Relaxed structures from a DFT study of SiI adsorbed on Si-terminated PtSi(011) (axes b < a < c)

They can include metastable forms and reference structures, such as a clean host or a free molecule. Learned potentials proposed many of the starting structures, and made any amorphous part.

A slab (IPt48Si49), relaxed in rev-vdW-DF2 with the first 48 atoms held:
98
Lattice="13.2958 0 0 -5.9615 11.8844 0 0 0 25" pbc="T T F"
Si 6.135 1.099 6
Si 12.101 1.52 6
Si 1.321 4.07 6
Si 7.286 4.491 6
Si -3.494 7.041 6
Si 2.472 7.462 6
Si 4.988 10.012 6
Si -2.342 10.433 6
Pt 3.877 0.831 6.859
Pt 8.06 2.352 6.859
Pt -0.938 3.802 6.859
Pt 3.245 5.323 6.859
Pt 7.544 6.773 6.859
Pt -1.569 8.294 6.859
Pt 2.729 9.744 6.859
Pt 6.912 11.265 6.859
Pt 10.164 0.376 7.21
Pt 1.167 1.826 7.21
Pt 5.35 3.347 7.21
Pt 9.648 4.797 7.21
Pt 0.535 6.318 7.21
Pt 4.834 7.768 7.21
Pt -4.279 9.289 7.21
Pt 0.019 10.739 7.21
Si 7.906 0.108 8.069
Si 10.422 2.658 8.069
Si 3.091 3.079 8.069
Si 5.607 5.629 8.069
Si -1.723 6.051 8.069
Si 0.793 8.601 8.069
Si 6.758 9.022 8.069
Si -4.021 11.572 8.069
Si 4.608 0.151 9.099
Si 7.124 2.701 9.099
Si -0.206 3.122 9.099
Si 2.31 5.672 9.099
Si 8.275 6.093 9.099
Si -2.505 8.643 9.099
Si 3.461 9.065 9.099
Si 5.977 11.615 9.099
Pt 0.567 0.984 9.958
Pt 4.866 2.433 9.958
Pt 9.049 3.955 9.958
Pt 0.051 5.405 9.958
Pt 4.234 6.926 9.958
Pt 8.533 8.376 9.958
Pt -0.58 9.897 9.958
Pt 3.719 11.347 9.958
Pt 6.952 0.475 10.269
Pt 11.176 1.963 10.257
Pt 2.147 3.454 10.283
Pt 6.352 4.945 10.266
Pt -2.679 6.413 10.275
Pt 1.545 7.907 10.275
Pt 5.807 9.384 10.272
Pt -3.269 10.882 10.253
Si 2.85 1.3 11.129
Si 8.95 1.639 11.12
Si -1.973 4.267 11.111
Si 6.522 7.241 11.116
Si -0.708 7.606 11.078
Si 1.718 10.218 11.111
Si 7.802 10.549 11.124
Si 4.119 4.612 11.201
Si 0.746 4.592 12.249
Si -0.411 1.211 12.289
Si 5.548 1.643 12.282
Si 8.067 4.189 12.286
Si 3.286 7.162 12.264
Si 9.224 7.586 12.277
Si -1.584 10.134 12.297
Si 4.423 10.567 12.289
Pt 10.561 0.99 13.034
Pt 1.562 2.409 13.045
Pt 5.732 3.964 13.034
Pt 1.002 6.967 12.998
Pt -3.887 9.892 13.038
Pt 0.408 11.317 13.048
Pt 10.027 5.387 13.086
Pt 5.23 8.354 13.06
Pt 3.6 0.434 13.209
Pt 7.844 1.892 13.197
Pt -1.223 3.396 13.168
Pt 7.286 6.374 13.192
Pt -1.752 7.815 13.196
Pt 2.487 9.378 13.199
Pt 6.707 10.796 13.211
Pt 2.999 4.847 13.45
Si 0.189 9.07 14.086
Si 1.311 0.168 14.167
Si 3.902 2.69 14.239
Si 9.792 3.128 14.167
Si -1.002 5.659 14.17
Si 5.032 6.12 14.179
Si 7.522 8.661 14.195
Si 2.702 11.644 14.172
Si 1.281 5.615 15.075
I -0.136 9.198 16.543

A slab (IPt48Si49), relaxed in rev-vdW-DF2 with the first 48 atoms held:
98
Lattice="13.2958 0 0 -5.9615 11.8844 0 0 0 25" pbc="T T F"
Si 6.135 1.099 6
Si 12.101 1.52 6
Si 1.321 4.07 6
Si 7.286 4.491 6
Si -3.494 7.041 6
Si 2.472 7.462 6
Si 4.988 10.012 6
Si -2.342 10.433 6
Pt 3.877 0.831 6.859
Pt 8.06 2.352 6.859
Pt -0.938 3.802 6.859
Pt 3.245 5.323 6.859
Pt 7.544 6.773 6.859
Pt -1.569 8.294 6.859
Pt 2.729 9.744 6.859
Pt 6.912 11.265 6.859
Pt 10.164 0.376 7.21
Pt 1.167 1.826 7.21
Pt 5.35 3.347 7.21
Pt 9.648 4.797 7.21
Pt 0.535 6.318 7.21
Pt 4.834 7.768 7.21
Pt -4.279 9.289 7.21
Pt 0.019 10.739 7.21
Si 7.906 0.108 8.069
Si 10.422 2.658 8.069
Si 3.091 3.079 8.069
Si 5.607 5.629 8.069
Si -1.723 6.051 8.069
Si 0.793 8.601 8.069
Si 6.758 9.022 8.069
Si -4.021 11.572 8.069
Si 4.608 0.151 9.099
Si 7.124 2.701 9.099
Si -0.206 3.122 9.099
Si 2.31 5.672 9.099
Si 8.275 6.093 9.099
Si -2.505 8.643 9.099
Si 3.461 9.065 9.099
Si 5.977 11.615 9.099
Pt 0.567 0.984 9.958
Pt 4.866 2.433 9.958
Pt 9.049 3.955 9.958
Pt 0.051 5.405 9.958
Pt 4.234 6.926 9.958
Pt 8.533 8.376 9.958
Pt -0.58 9.897 9.958
Pt 3.719 11.347 9.958
Pt 6.947 0.474 10.253
Pt 11.168 1.983 10.28
Pt 2.144 3.439 10.257
Pt 6.36 4.943 10.264
Pt -2.671 6.411 10.265
Pt 1.539 7.916 10.276
Pt 5.808 9.389 10.26
Pt -3.263 10.882 10.285
Si 2.893 1.293 11.117
Si 8.924 1.656 11.122
Si 4.126 4.619 11.123
Si 6.508 7.247 11.122
Si -0.699 7.595 11.121
Si 1.683 10.223 11.128
Si 7.803 10.539 11.118
Si -1.962 4.269 11.207
Si -0.489 1.238 12.199
Si 5.507 1.665 12.312
Si 8.039 4.221 12.283
Si 0.686 4.684 12.261
Si 3.214 7.199 12.298
Si 9.179 7.619 12.299
Si -1.619 10.186 12.294
Si 4.355 10.565 12.284
Pt 1.517 2.54 12.937
Pt 10.497 0.983 13.013
Pt 5.708 3.978 13.043
Pt 10.026 5.422 13.049
Pt 5.202 8.401 13.025
Pt 0.371 11.376 13.035
Pt 0.875 6.955 13.07
Pt -3.942 9.911 13.114
Pt 7.825 1.938 13.209
Pt 3.022 4.928 13.198
Pt 7.234 6.389 13.206
Pt -1.818 7.901 13.197
Pt 2.397 9.357 13.213
Pt 6.673 10.839 13.177
Pt 3.524 0.473 13.263
Pt -1.257 3.375 13.466
Si 1.236 0.212 14.17
Si 3.797 2.762 14.17
Si 9.704 3.213 14.245
Si -1.019 5.765 14.179
Si 4.959 6.153 14.183
Si 7.446 8.675 14.18
Si 0.121 9.143 14.203
Si 2.652 11.655 14.15
Si 0.222 2.226 15.018
I 1.183 3.213 17.089

A slab (IPt48Si49), relaxed in rev-vdW-DF2 with the first 48 atoms held:
98
Lattice="13.2958 0 0 -5.9615 11.8844 0 0 0 25" pbc="T T F"
Si 6.135 1.099 6
Si 12.101 1.52 6
Si 1.321 4.07 6
Si 7.286 4.491 6
Si -3.494 7.041 6
Si 2.472 7.462 6
Si 4.988 10.012 6
Si -2.342 10.433 6
Pt 3.877 0.831 6.859
Pt 8.06 2.352 6.859
Pt -0.938 3.802 6.859
Pt 3.245 5.323 6.859
Pt 7.544 6.773 6.859
Pt -1.569 8.294 6.859
Pt 2.729 9.744 6.859
Pt 6.912 11.265 6.859
Pt 10.164 0.376 7.21
Pt 1.167 1.826 7.21
Pt 5.35 3.347 7.21
Pt 9.648 4.797 7.21
Pt 0.535 6.318 7.21
Pt 4.834 7.768 7.21
Pt -4.279 9.289 7.21
Pt 0.019 10.739 7.21
Si 7.906 0.108 8.069
Si 10.422 2.658 8.069
Si 3.091 3.079 8.069
Si 5.607 5.629 8.069
Si -1.723 6.051 8.069
Si 0.793 8.601 8.069
Si 6.758 9.022 8.069
Si -4.021 11.572 8.069
Si 4.608 0.151 9.099
Si 7.124 2.701 9.099
Si -0.206 3.122 9.099
Si 2.31 5.672 9.099
Si 8.275 6.093 9.099
Si -2.505 8.643 9.099
Si 3.461 9.065 9.099
Si 5.977 11.615 9.099
Pt 0.567 0.984 9.958
Pt 4.866 2.433 9.958
Pt 9.049 3.955 9.958
Pt 0.051 5.405 9.958
Pt 4.234 6.926 9.958
Pt 8.533 8.376 9.958
Pt -0.58 9.897 9.958
Pt 3.719 11.347 9.958
Pt 1.539 7.899 10.248
Pt 6.946 0.463 10.282
Pt 11.176 1.963 10.277
Pt 2.132 3.452 10.275
Pt 6.362 4.942 10.266
Pt -2.676 6.411 10.256
Pt 5.81 9.386 10.259
Pt -3.268 10.875 10.251
Si 2.834 1.298 11.087
Si 8.943 1.649 11.116
Si -1.965 4.27 11.13
Si 4.124 4.627 11.109
Si 6.517 7.245 11.122
Si -0.7 7.582 11.119
Si 1.733 10.199 11.091
Si 7.802 10.554 11.124
Si -0.411 1.223 12.299
Si 5.552 1.669 12.253
Si 8.077 4.222 12.293
Si 0.732 4.597 12.289
Si 3.259 7.177 12.278
Si 9.212 7.599 12.295
Si -1.563 10.137 12.291
Si 4.417 10.562 12.279
Pt 5.728 3.963 13.045
Pt 10.059 5.433 13.039
Pt 0.932 6.905 13.022
Pt 5.233 8.381 13.043
Pt -3.884 9.899 13.039
Pt 0.39 11.404 13.022
Pt 10.56 0.983 13.082
Pt 1.558 2.424 13.093
Pt 3.564 0.446 13.163
Pt 7.859 1.948 13.2
Pt -1.216 3.393 13.21
Pt 3.046 4.902 13.215
Pt 7.254 6.37 13.201
Pt -1.772 7.857 13.243
Pt 2.443 9.347 13.189
Pt 6.707 10.812 13.209
Si 3.831 2.737 14.08
Si 0.184 9.01 14.139
Si 2.723 11.653 14.104
Si 1.295 0.164 14.175
Si 9.8 3.184 14.173
Si -0.977 5.679 14.177
Si 4.977 6.142 14.166
Si 7.502 8.664 14.181
Si 0.936 10.839 15.473
I 4.392 2.246 16.451

A slab (IPt48Si49), relaxed in rev-vdW-DF2 with the first 48 atoms held:
98
Lattice="13.2958 0 0 -5.9615 11.8844 0 0 0 25" pbc="T T F"
Si 6.135 1.099 6
Si 12.101 1.52 6
Si 1.321 4.07 6
Si 7.286 4.491 6
Si -3.494 7.041 6
Si 2.472 7.462 6
Si 4.988 10.012 6
Si -2.342 10.433 6
Pt 3.877 0.831 6.859
Pt 8.06 2.352 6.859
Pt -0.938 3.802 6.859
Pt 3.245 5.323 6.859
Pt 7.544 6.773 6.859
Pt -1.569 8.294 6.859
Pt 2.729 9.744 6.859
Pt 6.912 11.265 6.859
Pt 10.164 0.376 7.21
Pt 1.167 1.826 7.21
Pt 5.35 3.347 7.21
Pt 9.648 4.797 7.21
Pt 0.535 6.318 7.21
Pt 4.834 7.768 7.21
Pt -4.279 9.289 7.21
Pt 0.019 10.739 7.21
Si 7.906 0.108 8.069
Si 10.422 2.658 8.069
Si 3.091 3.079 8.069
Si 5.607 5.629 8.069
Si -1.723 6.051 8.069
Si 0.793 8.601 8.069
Si 6.758 9.022 8.069
Si -4.021 11.572 8.069
Si 4.608 0.151 9.099
Si 7.124 2.701 9.099
Si -0.206 3.122 9.099
Si 2.31 5.672 9.099
Si 8.275 6.093 9.099
Si -2.505 8.643 9.099
Si 3.461 9.065 9.099
Si 5.977 11.615 9.099
Pt 0.567 0.984 9.958
Pt 4.866 2.433 9.958
Pt 9.049 3.955 9.958
Pt 0.051 5.405 9.958
Pt 4.234 6.926 9.958
Pt 8.533 8.376 9.958
Pt -0.58 9.897 9.958
Pt 3.719 11.347 9.958
Pt 6.949 0.478 10.285
Pt 11.168 1.974 10.257
Pt 2.145 3.44 10.276
Pt 6.364 4.936 10.253
Pt -2.674 6.416 10.264
Pt 1.548 7.916 10.26
Pt 5.82 9.386 10.28
Pt -3.275 10.886 10.265
Si 2.861 1.295 11.121
Si 8.914 1.681 11.116
Si -1.962 4.274 11.123
Si 4.142 4.602 11.128
Si 6.534 7.234 11.122
Si -0.681 7.581 11.122
Si 1.681 10.215 11.119
Si 7.79 10.56 11.206
Si 4.419 10.517 12.199
Si -0.361 1.228 12.261
Si 5.59 1.635 12.294
Si 8.073 4.184 12.312
Si 0.753 4.615 12.298
Si 3.25 7.145 12.284
Si 9.225 7.593 12.283
Si -1.546 10.136 12.299
Pt 10.646 1.009 12.936
Pt 5.761 3.947 13.035
Pt 10.052 5.4 13.044
Pt 0.936 6.931 13.025
Pt 5.227 8.338 13.012
Pt -3.889 9.908 13.049
Pt 1.583 2.415 13.069
Pt 0.423 11.32 13.114
Pt 3.637 0.433 13.198
Pt -1.191 3.426 13.199
Pt 3.048 4.852 13.213
Pt 7.279 6.378 13.209
Pt -1.773 7.846 13.206
Pt 2.456 9.34 13.178
Pt 7.898 1.877 13.263
Pt 6.675 10.789 13.464
Si 1.37 0.189 14.18
Si 3.877 2.722 14.204
Si 9.822 3.147 14.168
Si -0.964 5.706 14.184
Si 4.988 6.112 14.151
Si 7.578 8.63 14.245
Si 0.175 9.06 14.179
Si 2.73 11.6 14.169
Si 4.985 11.593 15.017
I 11.406 1.017 17.083

A slab (IPt48Si49), relaxed in rev-vdW-DF2 with the first 48 atoms held:
98
Lattice="13.2958 0 0 -5.9615 11.8844 0 0 0 25" pbc="T T F"
Si 6.135 1.099 6
Si 12.101 1.52 6
Si 1.321 4.07 6
Si 7.286 4.491 6
Si -3.494 7.041 6
Si 2.472 7.462 6
Si 4.988 10.012 6
Si -2.342 10.433 6
Pt 3.877 0.831 6.859
Pt 8.06 2.352 6.859
Pt -0.938 3.802 6.859
Pt 3.245 5.323 6.859
Pt 7.544 6.773 6.859
Pt -1.569 8.294 6.859
Pt 2.729 9.744 6.859
Pt 6.912 11.265 6.859
Pt 10.164 0.376 7.21
Pt 1.167 1.826 7.21
Pt 5.35 3.347 7.21
Pt 9.648 4.797 7.21
Pt 0.535 6.318 7.21
Pt 4.834 7.768 7.21
Pt -4.279 9.289 7.21
Pt 0.019 10.739 7.21
Si 7.906 0.108 8.069
Si 10.422 2.658 8.069
Si 3.091 3.079 8.069
Si 5.607 5.629 8.069
Si -1.723 6.051 8.069
Si 0.793 8.601 8.069
Si 6.758 9.022 8.069
Si -4.021 11.572 8.069
Si 4.608 0.151 9.099
Si 7.124 2.701 9.099
Si -0.206 3.122 9.099
Si 2.31 5.672 9.099
Si 8.275 6.093 9.099
Si -2.505 8.643 9.099
Si 3.461 9.065 9.099
Si 5.977 11.615 9.099
Pt 0.567 0.984 9.958
Pt 4.866 2.433 9.958
Pt 9.049 3.955 9.958
Pt 0.051 5.405 9.958
Pt 4.234 6.926 9.958
Pt 8.533 8.376 9.958
Pt -0.58 9.897 9.958
Pt 3.719 11.347 9.958
Pt 6.952 0.473 10.267
Pt 11.176 1.969 10.267
Pt 2.134 3.44 10.258
Pt 6.362 4.946 10.281
Pt -2.675 6.413 10.263
Pt 1.542 7.906 10.257
Pt 5.798 9.397 10.264
Pt -3.271 10.881 10.273
Si 2.844 1.299 11.127
Si 8.947 1.631 11.123
Si -1.971 4.273 11.125
Si 4.116 4.606 11.112
Si 6.538 7.257 11.093
Si -0.688 7.581 11.126
Si 1.692 10.211 11.119
Si 7.793 10.557 11.13
Si -0.428 1.231 12.289
Si 5.513 1.62 12.292
Si 8.057 4.146 12.268
Si 0.72 4.625 12.293
Si 3.22 7.187 12.286
Si 9.185 7.581 12.275
Si -1.595 10.129 12.292
Si 4.389 10.553 12.278
Pt 10.542 0.972 13.045
Pt 1.547 2.448 13.036
Pt 10.028 5.39 13.046
Pt 5.244 8.362 13.009
Pt 0.392 11.333 13.045
Pt 5.699 3.905 13.067
Pt 0.908 6.926 13.058
Pt -3.932 9.867 13.068
Pt 3.554 0.402 13.205
Pt 7.831 1.886 13.203
Pt -1.24 3.394 13.203
Pt 3.044 4.89 13.229
Pt 7.278 6.272 13.189
Pt -1.802 7.841 13.209
Pt 2.43 9.347 13.199
Pt 6.691 10.84 13.223
Si 5.012 6.135 14.047
Si 1.291 0.188 14.178
Si 3.805 2.692 14.167
Si 9.778 3.118 14.175
Si -1.003 5.684 14.168
Si 7.447 8.716 14.219
Si 0.14 9.086 14.164
Si 2.672 11.63 14.174
Si 7.936 6.756 15.556
I 5.184 6.526 16.578
